Relaxed crystal structures

La15BiGa16O48 (R32), relaxed in HSE06:
{"group": "R32", "cell": {"a": 11.05, "c": 26.625}, "sites": [["La", "3a", 0, 0, 0], ["La", "6c", 0, 0, 0.2502], ["La", "9d", 0.5003, 0, 0], ["La", "9e", 0.4999, 0, 0.5], ["La", "18f", 0.0003, 0.5003, 0.2499], ["Bi", "3b", 0, 0, 0.5], ["Ga", "6c", 0, 0, 0.1249], ["Ga", "6c", 0, 0, 0.3752], ["Ga", "18f", 0.0001, 0.4999, 0.625], ["Ga", "18f", 0.0007, 0.501, 0.1251], ["O", "9d", 0.2184, 0, 0], ["O", "9d", 0.7181, 0, 0], ["O", "9e", 0.2137, 0, 0.5], ["O", "9e", 0.7161, 0, 0.5], ["O", "18f", 0.0002, 0.2825, 0.7506], ["O", "18f", 0.0004, 0.7823, 0.2502], ["O", "18f", 0.0509, 0.1665, 0.6668], ["O", "18f", 0.0512, 0.8842, 0.4164], ["O", "18f", 0.0512, 0.8846, 0.9168], ["O", "18f", 0.0517, 0.1674, 0.1665]]}

La16Ga16O47Se (C2), relaxed in HSE06:
{"group": "C2", "cell": {"a": 19.136, "b": 11.08, "c": 10.971, "beta": 124.31}, "sites": [["La", "2a", 0, 0, 0], ["La", "2a", 0, 0.4993, 0], ["La", "2b", 0, 0.4997, 0.5], ["La", "2b", 0, 0.9678, 0.5], ["La", "4c", 0.001, 0.7446, 0.2485], ["La", "4c", 0.006, 0.2524, 0.2419], ["La", "4c", 0.2443, 0.7537, 0.994], ["La", "4c", 0.2468, 0.4981, 0.2423], ["La", "4c", 0.2483, 0.0044, 0.2486], ["La", "4c", 0.2494, 0.7492, 0.4998], ["Ga", "4c", 0.121, 0.751, 0.1215], ["Ga", "4c", 0.125, 0.0012, 0.3779], ["Ga", "4c", 0.1247, 0.0039, 0.8727], ["Ga", "4c", 0.1262, 0.2499, 0.1229], ["Ga", "4c", 0.1262, 0.4982, 0.8726], ["Ga", "4c", 0.1264, 0.7465, 0.6268], ["Ga", "4c", 0.1276, 0.498, 0.3782], ["Ga", "4c", 0.1443, 0.2527, 0.6441], ["O", "2a", 0, 0.2251, 0], ["O", "2a", 0, 0.7147, 0], ["O", "2b", 0, 0.723, 0.5], ["O", "4c", 0.0002, 0.0355, 0.7398], ["O", "4c", 0.0004, 0.5214, 0.255], ["O", "4c", 0.1021, 0.8904, 0.215], ["O", "4c", 0.104, 0.8597, 0.9624], ["O", "4c", 0.108, 0.8586, 0.4695], ["O", "4c", 0.1123, 0.3572, 0.9673], ["O", "4c", 0.1116, 0.3934, 0.2149], ["O", "4c", 0.1149, 0.8886, 0.7254], ["O", "4c", 0.1201, 0.3532, 0.4685], ["O", "4c", 0.1215, 0.4018, 0.7197], ["O", "4c", 0.1358, 0.1074, 0.028], ["O", "4c", 0.1365, 0.143, 0.2774], ["O", "4c", 0.1368, 0.6072, 0.0275], ["O", "4c", 0.1374, 0.641, 0.2813], ["O", "4c", 0.1369, 0.6445, 0.7811], ["O", "4c", 0.1384, 0.6066, 0.5316], ["O", "4c", 0.1567, 0.1409, 0.7963], ["O", "4c", 0.158, 0.1115, 0.5457], ["O", "4c", 0.2396, 0.7883, 0.2402], ["O", "4c", 0.2474, 0.9676, 0.4905], ["O", "4c", 0.2488, 0.9698, 0.0027], ["O", "4c", 0.2498, 0.2747, 0.2504], ["Se", "2b", 0, 0.2188, 0.5]]}

La15ScGa16O48 (R32), relaxed in HSE06:
{"group": "R32", "cell": {"a": 11.025, "c": 26.619}, "sites": [["La", "3a", 0, 0, 0], ["La", "6c", 0, 0, 0.2502], ["La", "9d", 0.5018, 0, 0], ["La", "9e", 0.5007, 0, 0.5], ["La", "18f", 0.0001, 0.5017, 0.2503], ["Sc", "3b", 0, 0, 0.5], ["Ga", "6c", 0, 0, 0.1247], ["Ga", "6c", 0, 0, 0.3748], ["Ga", "18f", 0.0002, 0.4991, 0.3756], ["Ga", "18f", 0.0055, 0.5039, 0.1254], ["O", "9d", 0.2205, 0, 0], ["O", "9d", 0.7192, 0, 0], ["O", "9e", 0.1894, 0, 0.5], ["O", "9e", 0.7147, 0, 0.5], ["O", "18f", 0.0003, 0.2851, 0.753], ["O", "18f", 0.0007, 0.7819, 0.2499], ["O", "18f", 0.0493, 0.1656, 0.6684], ["O", "18f", 0.0499, 0.8826, 0.4148], ["O", "18f", 0.0519, 0.8858, 0.9172], ["O", "18f", 0.0536, 0.1708, 0.1656]]}

La16Ga15SbO48 (R-3), relaxed in HSE06:
{"group": "R-3", "cell": {"a": 11.139, "c": 26.792}, "sites": [["La", "6c", 0, 0, 0.1229], ["La", "6c", 0, 0, 0.3728], ["La", "18f", 0.0019, 0.5004, 0.3747], ["La", "18f", 0.012, 0.509, 0.8743], ["Ga", "3a", 0, 0, 0], ["Ga", "6c", 0, 0, 0.2501], ["Ga", "9d", 0.5, 0, 0.5], ["Ga", "9e", 0.5, 0, 0], ["Ga", "18f", 0.0037, 0.5037, 0.7489], ["Sb", "3b", 0, 0, 0.5], ["O", "18f", 0.0049, 0.2179, 0.3778], ["O", "18f", 0.0051, 0.2838, 0.1276], ["O", "18f", 0.0073, 0.2899, 0.6302], ["O", "18f", 0.0083, 0.2182, 0.8776], ["O", "18f", 0.0436, 0.1833, 0.5437], ["O", "18f", 0.0461, 0.1651, 0.0418], ["O", "18f", 0.0569, 0.8904, 0.2916], ["O", "18f", 0.0592, 0.8921, 0.791]]}

La16Ga16O47S (Imm2), relaxed in HSE06:
{"group": "Imm2", "cell": {"a": 10.978, "b": 15.704, "c": 11.091}, "sites": [["La", "2a", 0, 0, 0], ["La", "2a", 0, 0, 0.5004], ["La", "2b", 0, 0.5, 0.0073], ["La", "2b", 0, 0.5, 0.5296], ["La", "4c", 0.2426, 0, 0.7412], ["La", "4c", 0.2463, 0, 0.2477], ["La", "4d", 0, 0.2454, 0.4944], ["La", "4d", 0, 0.2478, 0.9907], ["La", "8e", 0.2482, 0.2522, 0.7502], ["Ga", "4d", 0, 0.1226, 0.2453], ["Ga", "4d", 0, 0.1253, 0.7467], ["Ga", "4d", 0, 0.3603, 0.2457], ["Ga", "4d", 0, 0.3738, 0.7518], ["Ga", "8e", 0.248, 0.3749, 0.4957], ["Ga", "8e", 0.2486, 0.3737, 0.9981], ["O", "2a", 0, 0, 0.2852], ["O", "2a", 0, 0, 0.7824], ["O", "2b", 0, 0.5, 0.7857], ["O", "4c", 0.2535, 0, 0.4632], ["O", "4c", 0.255, 0, 0.9573], ["O", "4d", 0, 0.2434, 0.2047], ["O", "4d", 0, 0.2495, 0.7113], ["O", "8e", 0.1232, 0.1048, 0.6201], ["O", "8e", 0.1243, 0.3528, 0.8735], ["O", "8e", 0.1254, 0.1014, 0.1203], ["O", "8e", 0.1255, 0.3427, 0.3729], ["O", "8e", 0.1263, 0.1426, 0.371], ["O", "8e", 0.1258, 0.1439, 0.8706], ["O", "8e", 0.1262, 0.3906, 0.1216], ["O", "8e", 0.1271, 0.3946, 0.6275], ["O", "8e", 0.2487, 0.249, 0.036], ["S", "2b", 0, 0.5, 0.2891]]}

LaGaO3 (Imma), relaxed in HSE06:
{"group": "Imma", "cell": {"a": 5.478, "b": 7.759, "c": 5.531}, "sites": [["La", "4e", 0, 0.25, 0.5071], ["Ga", "4a", 0, 0, 0], ["O", "4e", 0, 0.25, 0.0766], ["O", "8g", 0.25, 0.9582, 0.25]]}

La16InGa15O48 (R-3), relaxed in HSE06:
{"group": "R-3", "cell": {"a": 11.097, "c": 26.741}, "sites": [["La", "6c", 0, 0, 0.126], ["La", "6c", 0, 0, 0.3765], ["La", "18f", 0.0012, 0.5, 0.8745], ["La", "18f", 0.0082, 0.5058, 0.3749], ["In", "3a", 0, 0, 0], ["Ga", "3b", 0, 0, 0.5], ["Ga", "6c", 0, 0, 0.2499], ["Ga", "9d", 0.5, 0, 0.5], ["Ga", "9e", 0.5, 0, 0], ["Ga", "18f", 0.0015, 0.5021, 0.2495], ["O", "18f", 0.0032, 0.2184, 0.8768], ["O", "18f", 0.0041, 0.2835, 0.6269], ["O", "18f", 0.005, 0.2185, 0.3767], ["O", "18f", 0.005, 0.2874, 0.1284], ["O", "18f", 0.0441, 0.175, 0.0437], ["O", "18f", 0.048, 0.1658, 0.5418], ["O", "18f", 0.0553, 0.8885, 0.7915], ["O", "18f", 0.0572, 0.8901, 0.2912]]}

La15YGa16O48 (R32), relaxed in HSE06:
{"group": "R32", "cell": {"a": 11.042, "c": 26.597}, "sites": [["La", "3a", 0, 0, 0], ["La", "6c", 0, 0, 0.2502], ["La", "9d", 0.5007, 0, 0], ["La", "9e", 0.5004, 0, 0.5], ["La", "18f", 0.0003, 0.5006, 0.2498], ["Y", "3b", 0, 0, 0.5], ["Ga", "6c", 0, 0, 0.1249], ["Ga", "6c", 0, 0, 0.3754], ["Ga", "18f", 0, 0.4997, 0.6249], ["Ga", "18f", 0.0023, 0.5014, 0.1253], ["O", "9d", 0.2186, 0, 0], ["O", "9d", 0.7182, 0, 0], ["O", "9e", 0.2063, 0, 0.5], ["O", "9e", 0.7155, 0, 0.5], ["O", "18f", 0.0001, 0.283, 0.2491], ["O", "18f", 0.0008, 0.7825, 0.2503], ["O", "18f", 0.0493, 0.8843, 0.4173], ["O", "18f", 0.0503, 0.1663, 0.6668], ["O", "18f", 0.0515, 0.8848, 0.9168], ["O", "18f", 0.0519, 0.1682, 0.1663]]}

La16Ga15AlO48 (R-3), relaxed in HSE06:
{"group": "R-3", "cell": {"a": 11.032, "c": 26.611}, "sites": [["La", "6c", 0, 0, 0.1255], ["La", "6c", 0, 0, 0.3748], ["La", "18f", 0.0011, 0.5002, 0.6248], ["La", "18f", 0.0031, 0.5021, 0.1249], ["Ga", "3a", 0, 0, 0], ["Ga", "6c", 0, 0, 0.2499], ["Ga", "9d", 0.5, 0, 0.5], ["Ga", "9e", 0.5, 0, 0], ["Ga", "18f", 0.0013, 0.501, 0.2497], ["Al", "3b", 0, 0, 0.5], ["O", "18f", 0.0014, 0.7822, 0.6258], ["O", "18f", 0.0015, 0.7187, 0.8758], ["O", "18f", 0.0022, 0.7204, 0.3764], ["O", "18f", 0.0019, 0.782, 0.1257], ["O", "18f", 0.0493, 0.8828, 0.7919], ["O", "18f", 0.0496, 0.8831, 0.2918], ["O", "18f", 0.0535, 0.1672, 0.0417], ["O", "18f", 0.0544, 0.1628, 0.5407]]}
